Relaxed structures: P-3m1 Ta2C(0001) on Pm-3m ScPt3(111)

3 cells of Ta2C(0001) on 1 of ScPt3(111), with [01-10] along [10-1]; the film is strained by +4.6% and +4.6% in the plane and −2.6% along its normal. The learned potential PET-MAD placed the film on the substrate, for up to three pairs of terminations. DFT then relaxed up to 6 Å on each side of the interface, with the rest of the substrate held and the rest of the film rigid, and the same atoms of each slab alone.

The interface (9 C, 18 Pt, 6 Sc and 18 Ta atoms), relaxed in r2SCAN+rVV10:
51
Lattice="5.6193 0 0 -2.8096 4.8664 0 0 0 40.32" pbc="T T F"
Sc 2.806 1.625 7.262
Pt -0.002 1.657 7.292
Pt -1.38 4.043 7.291
Pt 1.377 4.044 7.291
Sc -0.001 3.246 9.533
Pt 1.407 0.816 9.572
Pt 4.212 0.815 9.571
Pt 2.809 3.245 9.571
Sc 0 0 11.843
Pt 2.81 0 11.843
Pt -1.405 2.433 11.843
Pt 1.405 2.433 11.843
Pt 0 1.622 14.137
Sc 2.81 1.622 14.137
Pt -1.405 4.055 14.137
Pt 1.405 4.055 14.137
Pt 1.428 0.811 16.436
Pt 4.202 0.858 16.435
Pt 2.796 3.25 16.413
Sc 0.039 3.274 16.447
Sc 5.557 0.047 18.541
Pt -1.395 2.574 18.741
Pt 1.435 2.397 18.85
Pt 2.846 0.096 18.96
Ta 3.945 1.813 21.129
Ta 1.138 3.563 21.127
Ta 1.255 0.271 21.2
C 4.934 0.26 22.34
C 2.105 1.903 22.331
C -0.705 3.483 22.312
Ta 3.052 0.265 23.535
Ta 0.228 1.891 23.495
Ta 3.037 3.504 23.495
Ta 1.159 0.261 25.933
Ta 3.969 1.883 25.933
Ta 1.159 3.505 25.933
C 4.906 0.261 27.129
C 2.096 1.883 27.129
C -0.714 3.505 27.129
Ta 3.034 0.26 28.323
Ta 0.224 1.882 28.323
Ta 3.034 3.504 28.323
Ta 1.162 0.262 30.748
Ta 3.971 1.884 30.748
Ta 1.162 3.506 30.748
C 4.909 0.263 31.906
C 2.1 1.885 31.906
C -0.71 3.507 31.906
Ta 3.034 0.26 33.072
Ta 0.224 1.882 33.072
Ta 3.034 3.504 33.072

The strained slab of P-3m1 Ta2C(0001) alone (9 C and 18 Ta atoms), relaxed in r2SCAN+rVV10:
27
Lattice="5.6193 0 0 -2.8096 4.8664 0 0 0 25.6" pbc="T T F"
Ta 1.171 0.352 6.821
Ta 3.98 1.974 6.821
Ta 1.171 3.596 6.821
C 4.916 0.351 7.965
C 2.107 1.973 7.965
C -0.703 3.595 7.965
Ta 3.045 0.354 9.169
Ta 0.235 1.976 9.169
Ta 3.045 3.598 9.169
Ta 1.173 0.356 11.605
Ta 3.983 1.978 11.605
Ta 1.173 3.601 11.605
C 4.92 0.357 12.801
C 2.11 1.979 12.801
C -0.7 3.601 12.801
Ta 3.047 0.356 13.995
Ta 0.238 1.978 13.995
Ta 3.047 3.6 13.995
Ta 1.175 0.357 16.42
Ta 3.985 1.979 16.42
Ta 1.175 3.602 16.42
C 4.923 0.358 17.578
C 2.113 1.98 17.578
C -0.696 3.603 17.578
Ta 3.047 0.356 18.744
Ta 0.238 1.978 18.744
Ta 3.048 3.6 18.744
